Relaxed point defects in GeZn3N2O2 (Pmc21)

Each is one defect in a periodic cell, named by the atoms that it adds and removes. Nearby atoms may have rearranged, and its site needn't be the most stable one. Unless it was free, the lattice is the bulk crystal's, which may come from another functional.

One O vacancy (Ge12N24O23Zn36, charge +2), loosely relaxed in r2SCAN:
95
Lattice="0 0 -10.4063 9.434 0 -5.2032 0 -11.2879 0" pbc="T T T"
Zn 9.402 -6.547 -15.579
N 6.284 -0.826 -13.747
N 9.432 -0.828 -13.738
N 7.861 -9.492 -13.569
O 6.274 -6.577 -13.578
O 9.426 -6.568 -13.566
O 7.853 -3.733 -13.587
Ge 6.291 -10.402 -13.008
Ge 9.419 -10.405 -13.014
Zn 7.847 -7.587 -12.979
Zn 6.285 -4.712 -12.95
Zn 4.721 -1.865 -12.997
Zn 7.85 -1.859 -13.007
Zn 4.727 -7.6 -12.94
N 3.15 -10.471 -11.141
N 6.29 -10.461 -11.142
N 9.419 -10.468 -11.142
O 4.718 -7.578 -10.972
O 7.894 -7.568 -10.985
O 3.153 -4.701 -10.953
O 6.303 -4.732 -10.977
N 1.574 -1.797 -10.97
N 4.721 -1.797 -10.975
N 7.854 -1.793 -10.984
O 1.576 -7.561 -10.924
Zn 1.575 -9.476 -10.418
Zn 4.718 -9.456 -10.388
Zn 7.847 -9.451 -10.383
Zn 3.18 -6.546 -10.373
Zn 4.738 -3.699 -10.355
Zn 7.84 -3.679 -10.371
Ge 0.002 -0.907 -10.403
Ge 3.147 -0.906 -10.409
Ge 6.285 -0.89 -10.41
Ge 9.418 -0.922 -10.403
Zn 6.258 -6.579 -10.35
Zn 1.576 -3.694 -10.345
Zn 9.12 -6.368 -10.203
N 3.146 -0.825 -8.541
N 6.291 -0.828 -8.543
N 4.719 -9.494 -8.366
N 7.864 -9.494 -8.368
O 3.161 -6.568 -8.36
O 6.307 -6.576 -8.38
O 1.575 -3.722 -8.371
O 4.727 -3.736 -8.378
O 7.873 -3.74 -8.396
N 1.572 -9.503 -8.349
Zn 1.577 -7.592 -8.172
Ge 3.16 -10.403 -7.812
Ge 6.291 -10.402 -7.807
Ge 9.42 -10.404 -7.796
Zn 4.739 -7.589 -7.778
Zn -0.001 -4.695 -7.77
Zn 3.146 -4.697 -7.762
Zn 4.721 -1.861 -7.805
Zn 7.855 -1.864 -7.793
Zn 1.577 -1.847 -7.791
Zn 7.847 -7.603 -7.738
Zn 6.3 -4.714 -7.747
N 3.159 -10.471 -5.941
N 6.288 -10.463 -5.941
N 9.432 -10.473 -5.935
O 4.688 -7.572 -5.786
O 7.863 -7.579 -5.768
O 0.016 -4.696 -5.789
O 3.133 -4.697 -5.784
O 6.281 -4.735 -5.773
N 1.574 -1.791 -5.766
N 4.728 -1.799 -5.781
N 7.861 -1.796 -5.772
Zn 4.728 -9.454 -5.181
Zn 7.859 -9.46 -5.187
Zn 4.744 -3.684 -5.161
Zn 7.845 -3.7 -5.157
Ge 3.166 -0.923 -5.203
Ge 6.294 -0.892 -5.206
Zn 1.575 -9.72 -5.106
Zn 6.321 -6.583 -5.142
Zn 1.575 -3.688 -5.138
Zn 3.462 -6.372 -5.003
N 0.002 -0.827 -3.335
N 3.146 -0.826 -3.339
N 1.576 -9.482 -3.166
N 4.721 -9.491 -3.166
O 1.568 -3.727 -3.172
O 4.704 -3.744 -3.187
O 0.012 -6.575 -3.139
O 3.131 -6.572 -3.142
Ge 3.166 -10.404 -2.594
Zn 1.577 -1.848 -2.581
Zn 1.574 -7.59 -2.514
Zn 0.004 -4.684 -2.501
Zn 3.129 -4.682 -2.5
O -0.001 -4.701 -0.547

One N vacancy (Ge12N23O24Zn36, charge +3), relaxed in r2SCAN:
95
Lattice="0 0 -10.4063 9.434 0 -5.2032 0 -11.2879 0" pbc="T T T"
Zn 9.398 -6.548 -15.574
N 6.276 -0.825 -13.738
N 7.778 -9.481 -13.576
O 6.28 -6.575 -13.589
O 9.393 -6.574 -13.598
O 7.839 -3.72 -13.611
Ge 6.192 -10.408 -12.995
Zn 4.717 -7.556 -12.95
Zn 6.269 -4.724 -12.96
Zn 9.39 -4.68 -12.958
Zn 4.712 -1.885 -12.99
Zn 7.791 -1.906 -12.986
Ge 9.071 -10.571 -12.896
Zn 7.827 -7.557 -12.94
N 3.161 -10.463 -11.14
N 6.291 -10.473 -11.137
N 9.424 -10.474 -11.124
O 4.724 -7.568 -10.978
O 7.865 -7.567 -10.978
O 3.143 -4.707 -10.975
O 6.292 -4.717 -10.994
N 1.571 -1.794 -10.95
N 4.719 -1.792 -10.965
N 7.869 -1.803 -10.975
O 1.571 -7.538 -10.94
Zn 1.573 -9.401 -10.744
Zn 4.731 -9.419 -10.408
Zn 7.823 -9.405 -10.371
Zn 6.289 -6.561 -10.354
Zn 3.175 -6.55 -10.37
Zn 1.575 -3.722 -10.354
Zn 4.723 -3.72 -10.386
Zn 7.859 -3.736 -10.361
Ge 3.148 -0.903 -10.436
Ge 6.294 -0.906 -10.403
Zn 9.39 -6.559 -10.297
N 0.022 -0.819 -8.545
N 3.113 -0.819 -8.548
N 6.294 -0.825 -8.534
N 4.799 -9.482 -8.376
N 7.899 -9.476 -8.37
O 3.182 -6.574 -8.394
O 6.294 -6.575 -8.388
O 1.569 -3.738 -8.371
O 4.735 -3.723 -8.404
O 7.869 -3.728 -8.39
O 9.432 -6.567 -8.348
Ge 6.388 -10.407 -7.793
Zn 3.18 -4.679 -7.754
Zn 6.308 -4.725 -7.758
Zn 1.569 -1.886 -7.766
Zn 4.777 -1.908 -7.78
Zn 7.862 -1.881 -7.786
Ge 3.508 -10.573 -7.694
Zn 4.747 -7.556 -7.738
Zn 7.854 -7.555 -7.749
Zn 1.57 -7.113 -7.595
N 3.155 -10.476 -5.924
N 6.288 -10.474 -5.935
N 9.418 -10.463 -5.934
O 1.568 -7.561 -5.757
O 4.71 -7.568 -5.777
O 7.853 -7.57 -5.774
O 0.001 -4.736 -5.792
O 3.144 -4.74 -5.793
O 6.283 -4.722 -5.793
N 1.572 -1.819 -5.759
N 4.709 -1.804 -5.77
N 7.858 -1.794 -5.762
Zn 1.574 -9.417 -5.198
Zn 4.756 -9.407 -5.17
Zn 7.847 -9.422 -5.2
Zn 1.575 -3.757 -5.153
Zn 4.716 -3.741 -5.161
Zn 7.846 -3.722 -5.186
Ge 3.136 -0.95 -5.172
Ge 0.008 -0.949 -5.172
Ge 6.284 -0.907 -5.2
Ge 9.428 -0.904 -5.231
Zn 3.18 -6.563 -5.097
Zn 6.287 -6.566 -5.149
N 0.003 -0.837 -3.32
N 3.139 -0.838 -3.32
N 1.572 -9.483 -3.159
N 4.681 -9.477 -3.169
O 1.573 -3.73 -3.182
O 4.709 -3.73 -3.19
O 3.145 -6.566 -3.148
Ge 0.006 -10.404 -2.623
Ge 3.14 -10.404 -2.624
Zn 1.573 -7.538 -2.57
Zn 1.571 -1.883 -2.572
Zn 0.004 -4.704 -2.534
Zn 3.141 -4.705 -2.534
O 0.001 -4.704 -0.567

One N vacancy (Ge12N23O24Zn36, charge +1), loosely relaxed in r2SCAN:
95
Lattice="0 0 -10.4063 9.434 0 -5.2032 0 -11.2879 0" pbc="T T T"
Zn 9.428 -6.57 -15.543
N 9.433 -0.869 -13.745
N 6.283 -0.832 -13.741
O 6.291 -6.587 -13.572
O 9.43 -6.581 -13.572
O 7.86 -3.743 -13.6
N 7.887 -9.528 -13.513
Ge 6.288 -10.407 -13.006
Zn 4.713 -7.575 -12.955
Zn 7.865 -7.59 -12.978
Zn 6.291 -4.721 -12.96
Zn 4.714 -1.871 -12.999
Zn 7.844 -1.882 -13.013
N 3.139 -10.461 -11.119
N 6.314 -10.469 -11.13
O 4.731 -7.56 -10.971
O 7.876 -7.549 -10.982
O 3.149 -4.724 -10.981
O 6.303 -4.693 -10.985
N 1.567 -1.796 -10.993
N 4.718 -1.791 -10.974
N 7.858 -1.779 -10.989
O 1.57 -7.584 -10.943
Zn 1.541 -9.457 -10.362
Zn 4.698 -9.428 -10.384
Zn 1.575 -3.714 -10.38
Zn 4.716 -3.711 -10.369
Zn 7.878 -3.695 -10.365
Ge 3.14 -0.905 -10.408
Ge 6.287 -0.906 -10.395
Zn 7.662 -9.315 -10.314
Zn 3.146 -6.574 -10.341
Zn 6.283 -6.531 -10.349
Zn 9.432 -6.538 -10.324
N 9.431 -0.768 -8.615
N 3.149 -0.836 -8.54
N 6.289 -0.824 -8.53
N 4.712 -9.496 -8.355
N 7.852 -9.475 -8.36
O 3.136 -6.587 -8.366
O 6.288 -6.575 -8.375
O 9.43 -6.576 -8.357
O 1.574 -3.746 -8.4
O 4.718 -3.738 -8.388
O 7.869 -3.716 -8.388
N 1.548 -9.529 -8.309
Ge 3.145 -10.413 -7.802
Ge 6.279 -10.402 -7.785
Ge 9.429 -10.377 -7.814
Zn 1.56 -7.59 -7.775
Zn 4.713 -7.575 -7.751
Zn 0 -4.72 -7.758
Zn 3.142 -4.722 -7.751
Zn 6.297 -4.71 -7.751
Zn 1.586 -1.886 -7.813
Zn 4.719 -1.873 -7.794
Zn 7.881 -1.84 -7.825
Ge 0.001 -10.48 -7.72
Zn 7.852 -7.555 -7.716
N 3.115 -10.469 -5.927
N 6.29 -10.462 -5.919
N 9.43 -10.477 -5.95
O 1.551 -7.554 -5.78
O 4.692 -7.565 -5.767
O 0.001 -4.707 -5.784
O 3.131 -4.697 -5.777
O 6.285 -4.724 -5.779
O 9.431 -4.722 -5.775
N 1.574 -1.78 -5.788
N 4.714 -1.792 -5.77
N 7.864 -1.794 -5.791
O 7.853 -7.584 -5.741
Ge -0.001 -0.833 -5.303
Zn 7.883 -9.457 -5.16
Zn 4.73 -9.434 -5.179
Zn 1.557 -3.694 -5.16
Zn 4.718 -3.713 -5.165
Zn 7.856 -3.712 -5.172
Ge 3.145 -0.907 -5.194
Ge 6.29 -0.904 -5.203
Zn 1.772 -9.316 -5.106
Zn 6.275 -6.574 -5.14
Zn 3.139 -6.537 -5.141
N 3.142 -0.824 -3.328
N 1.576 -9.478 -3.151
N 4.719 -9.496 -3.152
O 3.138 -6.575 -3.169
O 1.566 -3.714 -3.183
O 4.715 -3.736 -3.185
Ge 3.153 -10.402 -2.581
Zn 1.548 -1.837 -2.621
Zn 1.572 -7.555 -2.511
Zn 0.001 -4.709 -2.539
Zn 3.137 -4.709 -2.545
Ge 0 -0.906 -0.004

One N vacancy (Ge12N23O24Zn36, charge -1), loosely relaxed in r2SCAN:
95
Lattice="0 0 -10.4063 9.434 0 -5.2032 0 -11.2879 0" pbc="T T T"
Ge 9.431 -0.886 -15.581
Zn 9.424 -6.577 -15.523
N 6.262 -0.86 -13.732
N 9.417 -0.747 -13.729
N 7.65 -9.459 -13.593
O 6.279 -6.548 -13.576
O 7.892 -3.732 -13.56
Ge 9.367 -10.185 -13.119
Ge 6.199 -10.419 -13.003
Zn 4.714 -7.586 -12.982
Zn 7.842 -7.584 -12.964
Zn 4.692 -1.876 -12.985
Zn 7.885 -1.819 -12.99
Zn 6.3 -4.698 -12.937
N 9.413 -10.449 -11.192
N 6.262 -10.489 -11.135
N 3.113 -10.438 -11.107
O 7.852 -7.564 -10.973
O 4.711 -7.549 -10.998
O 3.135 -4.726 -10.964
O 6.285 -4.704 -10.962
N 1.573 -1.785 -10.956
N 4.7 -1.798 -10.956
N 7.861 -1.805 -10.968
O 1.569 -7.588 -10.936
Zn 7.855 -9.457 -10.413
Zn 4.727 -9.424 -10.377
Zn 7.879 -3.713 -10.361
Ge 3.141 -0.87 -10.369
Ge 6.286 -0.91 -10.397
Ge 9.43 -0.864 -10.438
Zn 1.536 -9.432 -10.292
Zn 3.149 -6.58 -10.321
Zn 6.285 -6.571 -10.348
Zn 1.574 -3.694 -10.34
Zn 4.707 -3.706 -10.34
N 6.313 -0.86 -8.529
N 3.155 -0.723 -8.517
N 4.921 -9.458 -8.385
N 7.925 -9.5 -8.375
O 0.046 -6.64 -8.352
O 3.114 -6.629 -8.353
O 6.303 -6.547 -8.375
O 1.576 -3.69 -8.358
O 4.692 -3.724 -8.358
O 7.871 -3.746 -8.377
Ge 3.206 -10.163 -7.867
Ge 6.373 -10.418 -7.804
Zn 1.589 -7.86 -7.834
Zn 4.742 -7.583 -7.757
Zn 7.864 -7.589 -7.784
Zn 7.886 -1.872 -7.786
Zn 1.579 -1.76 -7.796
Zn 4.685 -1.812 -7.787
Zn 0.035 -4.759 -7.749
Zn 3.121 -4.75 -7.748
Zn 6.28 -4.698 -7.734
N 3.166 -10.455 -5.95
N 6.304 -10.492 -5.935
N 9.432 -10.459 -5.922
O 1.574 -7.619 -5.853
O 4.729 -7.566 -5.767
O 7.867 -7.553 -5.798
O 0.012 -4.733 -5.771
O 3.135 -4.738 -5.769
O 6.299 -4.711 -5.761
N 1.574 -1.785 -5.766
N 4.711 -1.812 -5.76
N 7.87 -1.805 -5.757
Zn 1.569 -9.484 -5.206
Zn 4.721 -9.455 -5.195
Zn 7.834 -9.429 -5.181
Zn 0.024 -6.606 -5.179
Zn 3.123 -6.61 -5.174
Zn 1.575 -3.694 -5.165
Zn 4.707 -3.723 -5.16
Ge 3.15 -0.871 -5.214
Ge 6.286 -0.913 -5.194
Zn 6.296 -6.574 -5.143
Zn 7.874 -3.709 -5.136
N 0.009 -0.828 -3.346
N 3.133 -0.83 -3.325
N 1.568 -9.49 -3.167
N 4.646 -9.5 -3.159
O 0.019 -6.588 -3.191
O 3.124 -6.587 -3.186
O 1.569 -3.737 -3.176
O 4.706 -3.75 -3.172
Ge 0.024 -10.404 -2.596
Ge 3.109 -10.399 -2.584
Zn 1.571 -1.862 -2.582
Zn 1.571 -7.597 -2.532
Zn 0.004 -4.738 -2.54
Zn 3.134 -4.735 -2.538
O 0.011 -4.725 -0.56

One Zn vacancy (Ge12N24O24Zn35, charge -2), loosely relaxed in r2SCAN:
95
Lattice="0 0 -10.4063 9.434 0 -5.2032 0 -11.2879 0" pbc="T T T"
N 6.279 -0.819 -13.737
N 9.425 -0.827 -13.746
N 7.863 -9.494 -13.571
O 6.282 -6.569 -13.558
O 9.415 -6.553 -13.56
O 7.849 -3.721 -13.555
Ge 6.284 -10.38 -13.01
Zn 4.701 -7.591 -12.952
Zn 7.862 -7.592 -12.967
Zn 4.711 -1.846 -12.976
Zn 7.859 -1.83 -12.991
Zn 6.28 -4.714 -12.925
N 3.189 -10.508 -11.179
N 6.282 -10.46 -11.14
N 9.419 -10.479 -11.148
O 4.737 -7.551 -10.972
O 7.864 -7.566 -10.982
O 1.566 -7.375 -11.028
O 3.177 -4.694 -10.96
O 6.304 -4.721 -10.954
N 1.571 -1.821 -10.969
N 4.722 -1.808 -10.953
N 7.86 -1.798 -10.963
Zn 7.859 -9.451 -10.399
Zn 4.629 -9.438 -10.403
Zn 1.578 -3.724 -10.363
Ge 3.124 -0.863 -10.421
Ge 6.281 -0.888 -10.405
Zn 0.004 -6.59 -10.341
Zn 3.129 -6.593 -10.342
Zn 6.301 -6.582 -10.33
Zn 4.733 -3.699 -10.342
Zn 7.867 -3.701 -10.344
N 3.149 -0.826 -8.544
N 6.297 -0.821 -8.533
N 4.717 -9.493 -8.373
N 7.866 -9.495 -8.38
O 3.164 -6.552 -8.357
O 6.296 -6.572 -8.355
O 9.432 -6.583 -8.39
O 1.573 -3.725 -8.372
O 4.73 -3.721 -8.356
O 7.867 -3.731 -8.364
N 1.574 -9.48 -8.292
Ge 0.037 -10.376 -7.834
Ge 3.112 -10.376 -7.834
Ge 6.293 -10.381 -7.804
Zn 1.574 -7.599 -7.835
Zn 4.714 -7.592 -7.761
Zn 7.877 -7.596 -7.753
Zn 1.572 -1.834 -7.81
Zn 4.713 -1.831 -7.792
Zn 7.869 -1.845 -7.771
Zn -0.001 -4.709 -7.738
Zn 3.147 -4.707 -7.737
Zn 6.297 -4.717 -7.724
N 9.388 -10.507 -5.975
N 3.162 -10.478 -5.945
N 6.296 -10.454 -5.934
O 1.572 -7.552 -5.805
O 4.711 -7.562 -5.777
O 7.838 -7.553 -5.772
O 0.002 -4.711 -5.762
O 3.146 -4.708 -5.762
O 6.279 -4.72 -5.751
O 9.407 -4.69 -5.753
N 1.575 -1.802 -5.779
N 4.722 -1.796 -5.763
N 7.856 -1.809 -5.747
Zn 1.576 -9.444 -5.23
Zn 4.717 -9.445 -5.192
Zn 7.952 -9.437 -5.195
Zn 0.01 -6.584 -5.15
Ge 0.003 -0.892 -5.203
Ge 3.145 -0.891 -5.203
Ge 6.297 -0.883 -5.203
Zn 3.128 -6.581 -5.149
Zn 6.277 -6.581 -5.127
Zn 1.573 -3.703 -5.145
Zn 4.715 -3.699 -5.142
Zn 7.848 -3.698 -5.134
N 0.004 -0.842 -3.341
N 3.142 -0.841 -3.34
N 1.573 -9.502 -3.207
N 4.711 -9.491 -3.176
O 3.146 -6.582 -3.187
O 1.568 -3.748 -3.167
O 4.708 -3.731 -3.162
Ge 0.016 -10.4 -2.581
Ge 3.129 -10.4 -2.581
Zn 1.575 -1.863 -2.582
Zn 1.573 -7.631 -2.494
Zn 0 -4.748 -2.517
Zn 3.135 -4.745 -2.52
Ge 0.018 -0.861 -0.013

One Zn vacancy (Ge12N24O24Zn35, charge -1, atomic moments summing to 0.7 μB), loosely relaxed in r2SCAN:
95
Lattice="0 0 -10.4063 9.434 0 -5.2032 0 -11.2879 0" pbc="T T T"
N 6.282 -0.82 -13.728
N 9.43 -0.828 -13.732
N 7.864 -9.497 -13.57
O 6.284 -6.572 -13.566
O 9.416 -6.555 -13.567
O 7.851 -3.718 -13.563
Ge 6.287 -10.383 -13.005
Zn 4.703 -7.579 -12.954
Zn 7.864 -7.585 -12.968
Zn 4.714 -1.858 -12.982
Zn 7.859 -1.841 -12.983
Zn 6.284 -4.717 -12.932
N 3.163 -10.514 -11.178
N 9.404 -10.475 -11.133
N 6.236 -10.448 -11.129
O 4.725 -7.55 -10.975
O 7.854 -7.564 -10.984
O 1.566 -7.407 -11.027
O 3.176 -4.698 -10.968
O 6.299 -4.714 -10.96
N 1.574 -1.828 -10.965
N 4.717 -1.797 -10.955
N 7.85 -1.791 -10.958
Zn 4.61 -9.409 -10.383
Zn 7.842 -9.438 -10.399
Zn 1.578 -3.748 -10.362
Ge 0.025 -0.904 -10.392
Ge 3.123 -0.908 -10.392
Ge 6.279 -0.884 -10.394
Zn 0.015 -6.588 -10.346
Zn 3.116 -6.591 -10.343
Zn 6.291 -6.574 -10.335
Zn 4.729 -3.706 -10.344
Zn 7.866 -3.704 -10.347
N 3.149 -0.826 -8.53
N 6.297 -0.821 -8.524
N 4.714 -9.495 -8.363
N 7.865 -9.495 -8.373
O 3.161 -6.554 -8.361
O 6.292 -6.574 -8.361
O 9.43 -6.581 -8.402
O 1.574 -3.725 -8.376
O 4.728 -3.718 -8.361
O 7.865 -3.732 -8.369
N 1.572 -9.488 -8.294
Ge 0.035 -10.375 -7.817
Ge 3.109 -10.374 -7.818
Ge 6.291 -10.383 -7.801
Zn 1.572 -7.6 -7.841
Zn 4.711 -7.583 -7.757
Zn 7.876 -7.582 -7.761
Zn 7.868 -1.86 -7.775
Zn 1.576 -1.848 -7.792
Zn 4.718 -1.841 -7.782
Zn 0 -4.711 -7.743
Zn 3.147 -4.709 -7.739
Zn 6.295 -4.719 -7.731
N 9.417 -10.516 -5.977
N 3.174 -10.474 -5.931
N 6.337 -10.445 -5.923
O 4.718 -7.561 -5.774
O 7.846 -7.554 -5.778
O 1.571 -7.546 -5.812
O -0.001 -4.705 -5.769
O 3.149 -4.704 -5.767
O 6.285 -4.714 -5.758
O 9.408 -4.694 -5.764
N 1.576 -1.799 -5.766
N 4.732 -1.792 -5.755
N 7.865 -1.797 -5.75
Zn 1.573 -9.428 -5.243
Zn 4.726 -9.435 -5.192
Zn 7.967 -9.413 -5.187
Zn 0.006 -6.578 -5.163
Zn 3.129 -6.576 -5.158
Ge 0 -0.893 -5.2
Ge 3.15 -0.893 -5.2
Ge 6.302 -0.883 -5.191
Zn 6.285 -6.575 -5.134
Zn 1.574 -3.71 -5.147
Zn 4.718 -3.705 -5.144
Zn 7.854 -3.704 -5.139
N 0.005 -0.843 -3.334
N 3.14 -0.842 -3.333
N 1.57 -9.488 -3.207
N 4.711 -9.493 -3.165
O 3.149 -6.58 -3.195
O 1.57 -3.748 -3.17
O 4.711 -3.732 -3.164
Ge 0.018 -10.395 -2.623
Ge 3.121 -10.393 -2.625
Zn 1.574 -1.877 -2.584
Zn 1.573 -7.601 -2.502
Zn 0.001 -4.748 -2.527
Zn 3.139 -4.746 -2.527

One Ge vacancy (Ge11N24O24Zn36, charge -4), loosely relaxed in r2SCAN:
95
Lattice="0 0 -10.4063 9.434 0 -5.2032 0 -11.2879 0" pbc="T T T"
N 9.43 -1.047 -13.824
N 7.607 -9.324 -13.671
N 6.251 -0.814 -13.748
O 6.246 -6.521 -13.54
O 7.811 -3.738 -13.541
Ge 6.291 -10.335 -13.052
Zn 4.726 -7.612 -12.966
Zn 4.707 -1.817 -12.996
Zn 7.893 -1.747 -12.993
Zn 7.882 -7.611 -12.943
Zn 6.255 -4.699 -12.909
N 3.129 -10.488 -11.161
N 6.244 -10.461 -11.164
N 9.428 -10.442 -11.02
O 4.691 -7.564 -10.971
O 1.551 -7.542 -11.005
N 1.613 -1.83 -11.029
N 4.718 -1.806 -10.972
N 7.853 -1.806 -10.965
O 7.842 -7.521 -10.946
O 3.145 -4.735 -10.941
O 6.268 -4.715 -10.933
Zn 7.89 -9.472 -10.485
Zn 4.685 -9.463 -10.382
Zn 7.857 -3.693 -10.365
Ge 0.002 -0.941 -10.374
Ge 3.134 -0.899 -10.41
Ge 6.296 -0.88 -10.437
Zn 1.516 -9.48 -10.333
Zn 0.002 -6.582 -10.298
Zn 3.107 -6.614 -10.289
Zn 6.258 -6.584 -10.329
Zn 9.433 -6.574 -10.348
Zn 1.579 -3.683 -10.307
Zn 4.702 -3.696 -10.331
N 6.302 -0.834 -8.565
N 1.831 -9.319 -8.468
N 9.43 -0.898 -8.524
N 3.181 -0.81 -8.547
N 4.813 -9.498 -8.372
N 7.882 -9.494 -8.375
O 6.294 -6.572 -8.355
O 7.863 -3.768 -8.381
O 4.753 -3.709 -8.35
O 0.003 -6.518 -8.329
O 3.195 -6.518 -8.334
O 1.625 -3.735 -8.34
Ge 6.338 -10.402 -7.814
Ge 3.144 -10.332 -7.85
Zn 4.712 -7.613 -7.759
Zn 7.87 -7.606 -7.765
Zn 7.852 -1.872 -7.81
Zn 4.723 -1.813 -7.789
Zn 1.538 -1.74 -7.793
Zn 1.559 -7.608 -7.74
Zn 3.178 -4.696 -7.703
Zn 6.3 -4.73 -7.708
Zn 9.43 -4.725 -7.704
Zn 0.003 -4.645 -7.744
N 3.188 -10.46 -5.962
N 6.309 -10.488 -5.957
O 4.743 -7.565 -5.766
O 7.889 -7.544 -5.801
O 0.001 -4.705 -5.758
N 1.582 -1.805 -5.767
N 4.717 -1.802 -5.767
N 7.823 -1.829 -5.819
O 1.592 -7.521 -5.742
O 3.168 -4.715 -5.728
O 6.293 -4.737 -5.738
Zn 1.536 -9.472 -5.292
Zn 4.75 -9.465 -5.184
Zn 1.578 -3.691 -5.166
Ge 3.135 -0.879 -5.232
Ge 6.302 -0.899 -5.204
Ge 0 -0.82 -5.233
Zn 7.924 -9.482 -5.13
Zn 3.176 -6.584 -5.124
Zn 6.328 -6.617 -5.091
Zn 4.736 -3.694 -5.134
Zn 7.857 -3.684 -5.102
N 3.127 -0.834 -3.361
N 1.554 -9.494 -3.175
N 4.625 -9.497 -3.172
O -0.001 -6.562 -3.167
O 3.141 -6.573 -3.15
O 1.566 -3.771 -3.181
O 4.68 -3.713 -3.151
Ge 0.002 -10.438 -2.64
Ge 3.101 -10.401 -2.612
Zn 1.563 -7.606 -2.562
Zn 1.576 -1.875 -2.614
Zn 3.131 -4.73 -2.505
N 0.003 -10.513 -0.77
O 0.002 -4.705 -0.529

One Ge vacancy (Ge11N24O24Zn36, charge -3, atomic moments summing to 0.7 μB), loosely relaxed in r2SCAN:
95
Lattice="0 0 -10.4063 9.434 0 -5.2032 0 -11.2879 0" pbc="T T T"
N 9.429 -1.012 -13.776
N 6.246 -0.806 -13.755
N 7.641 -9.35 -13.626
O 6.246 -6.525 -13.556
O 7.813 -3.74 -13.555
Ge 6.287 -10.337 -13.045
Zn 4.726 -7.611 -12.974
Zn 7.873 -7.601 -12.959
Zn 7.871 -1.769 -13.019
Zn 6.257 -4.703 -12.925
N 3.122 -10.483 -11.155
N 6.248 -10.469 -11.155
O 1.554 -7.561 -10.999
O 4.697 -7.568 -10.98
O 7.849 -7.517 -10.953
O 3.141 -4.732 -10.952
N 1.6 -1.813 -11.012
N 4.726 -1.805 -10.98
N 7.857 -1.806 -10.981
O 6.267 -4.712 -10.946
Zn 7.825 -9.43 -10.481
Zn 4.68 -9.458 -10.384
Zn 7.85 -3.705 -10.368
Ge 3.141 -0.901 -10.413
Ge 6.292 -0.887 -10.425
Ge 9.433 -0.913 -10.42
Zn 1.513 -9.48 -10.297
Zn 0.004 -6.586 -10.307
Zn 3.115 -6.608 -10.305
Zn 6.255 -6.578 -10.338
Zn 1.576 -3.686 -10.32
Zn 4.699 -3.698 -10.338
Ge 0.001 -0.932 -10.342
N 6.307 -0.833 -8.557
N 9.432 -0.87 -8.539
N 3.184 -0.805 -8.55
N 4.802 -9.501 -8.373
N 7.885 -9.502 -8.401
N 1.783 -9.352 -8.415
O 6.294 -6.574 -8.363
O 7.868 -3.756 -8.385
O 1.623 -3.736 -8.351
O 4.753 -3.71 -8.359
O 0.001 -6.523 -8.337
O 3.188 -6.525 -8.347
Ge 6.329 -10.4 -7.816
Ge 3.141 -10.334 -7.841
Zn 4.709 -7.61 -7.765
Zn 7.867 -7.604 -7.766
Zn 0.002 -4.651 -7.753
Zn 7.852 -1.872 -7.8
Zn 1.555 -1.764 -7.819
Zn 4.721 -1.82 -7.793
Zn 1.561 -7.601 -7.75
Zn 3.178 -4.701 -7.721
Zn 6.3 -4.729 -7.719
Zn 9.432 -4.725 -7.709
N 3.184 -10.468 -5.951
N 6.316 -10.484 -5.956
O 4.742 -7.566 -5.773
O 7.889 -7.56 -5.803
O 0.001 -4.698 -5.765
O 6.3 -4.731 -5.751
N 1.576 -1.804 -5.779
N 4.708 -1.802 -5.773
N 7.836 -1.813 -5.808
N 0.002 -10.423 -5.69
O 1.588 -7.517 -5.746
O 3.17 -4.713 -5.742
Zn 1.608 -9.429 -5.265
Zn 4.759 -9.459 -5.188
Zn 1.586 -3.703 -5.168
Ge 3.141 -0.885 -5.22
Ge 6.296 -0.902 -5.211
Zn 7.919 -9.479 -5.1
Zn 0 -6.562 -5.141
Zn 3.181 -6.578 -5.128
Zn 6.329 -6.609 -5.109
Zn 4.741 -3.698 -5.142
Zn 7.863 -3.685 -5.119
N 3.121 -0.832 -3.353
N 1.551 -9.499 -3.189
N 4.63 -9.502 -3.175
O 0 -6.566 -3.166
O 3.139 -6.574 -3.155
O 1.564 -3.758 -3.184
O 4.683 -3.712 -3.162
Ge 0.002 -10.42 -2.619
Ge 3.106 -10.399 -2.608
Zn 1.566 -7.602 -2.556
Zn 1.575 -1.874 -2.6
Zn 4.708 -1.822 -2.596
Zn 3.134 -4.726 -2.516
N 0.001 -10.508 -0.757
O 0.003 -4.71 -0.537
